Relaxed point defects in Al6SrY (P4/nmm)

Each is one defect in a periodic cell, named by the atoms that it adds and removes. Nearby atoms may have rearranged, and its site needn't be the most stable one. Unless it was free, the lattice is the bulk crystal's, which may come from another functional.

One interstitial H atom (Al12HSr2Y2), relaxed in r2SCAN with the lattice free:
17
Lattice="-0.0001 0.0001 -18.7028 4.3047 -0.0001 18.7028 0.0001 -4.3047 18.7028" pbc="T T T"
Al 2.13 -2.146 0.016
Al 2.13 -2.146 5.752
H 2.13 -2.146 9.368
Y 2.13 -4.298 10.511
Al 4.282 -2.146 11.308
Al 2.13 -2.146 12.984
Al 2.13 -4.298 14.536
Sr 4.282 -2.146 15.862
Al 2.13 -4.298 17.172
Al 4.282 -4.298 18.719
Al 4.282 -2.146 20.266
Sr 2.13 -4.298 21.576
Al 4.282 -2.146 22.902
Al 4.282 -4.298 24.454
Al 2.13 -4.298 26.13
Y 4.282 -2.146 26.927
Al 4.282 -4.298 31.687
